Relaxed structures from a DFT study of the Si vacancy on Si-terminated CrB-type ZrSi(010)

They can include metastable forms and reference structures, such as a clean host or a free molecule. Learned potentials proposed many of the starting structures, and made any amorphous part.

A slab (Si31Zr32), relaxed in r2SCAN with the first 16 atoms held:
63
Lattice="7.5203 -7.5379 0 7.5203 7.5379 0 0 0 23" pbc="T T F"
Si 8.46 -5.653 6.5
Si 4.7 -1.885 6.5
Si 8.46 -1.885 6.5
Si 12.22 -1.885 6.5
Si 4.7 1.885 6.5
Si 8.46 1.885 6.5
Si 12.22 1.885 6.5
Si 8.46 5.653 6.5
Zr 6.58 -3.769 7.168
Zr 10.34 -3.769 7.168
Zr 2.82 0 7.168
Zr 6.58 0 7.168
Zr 10.34 0 7.168
Zr 14.101 0 7.168
Zr 6.58 3.769 7.168
Zr 10.34 3.769 7.168
Zr 8.459 -5.653 9.301
Zr 4.695 -1.877 9.292
Zr 8.465 -1.891 9.292
Zr 12.215 -1.891 9.292
Zr 4.7 1.885 9.301
Zr 8.46 1.885 9.294
Zr 12.22 1.885 9.294
Zr 8.465 5.66 9.292
Si 6.58 -3.768 9.916
Si 10.34 -3.782 9.936
Si 2.819 0.013 9.936
Si 6.579 -0.001 9.916
Si 10.34 -0.003 9.909
Si 14.101 -0.001 9.916
Si 6.579 3.77 9.916
Si 10.34 3.773 9.909
Si 4.694 -3.764 11.544
Si 8.458 -3.782 11.546
Si 0.938 0.013 11.546
Si 4.701 0.014 11.546
Si 8.465 -0.004 11.543
Si 12.215 -0.004 11.544
Si 4.701 3.756 11.546
Si 8.465 3.773 11.543
Zr 6.557 -5.653 12.149
Zr 6.58 -1.884 12.123
Zr 6.602 1.885 12.149
Zr 10.34 1.885 12.14
Zr 6.58 5.654 12.123
Zr 2.82 -1.878 12.153
Zr 10.34 -1.891 12.153
Zr 2.819 1.885 12.2
Zr 4.69 -3.77 14.327
Zr 8.414 -3.737 14.304
Zr 0.894 -0.031 14.304
Zr 4.744 -0.03 14.304
Zr 8.469 0.003 14.326
Zr 12.211 0.003 14.326
Zr 4.745 3.8 14.304
Zr 8.469 3.768 14.326
Si 6.579 -1.883 14.845
Si 6.58 5.654 14.845
Si 6.623 -5.653 14.904
Si 10.34 -1.94 14.897
Si 2.819 -1.828 14.897
Si 6.536 1.885 14.903
Si 10.34 1.885 14.867
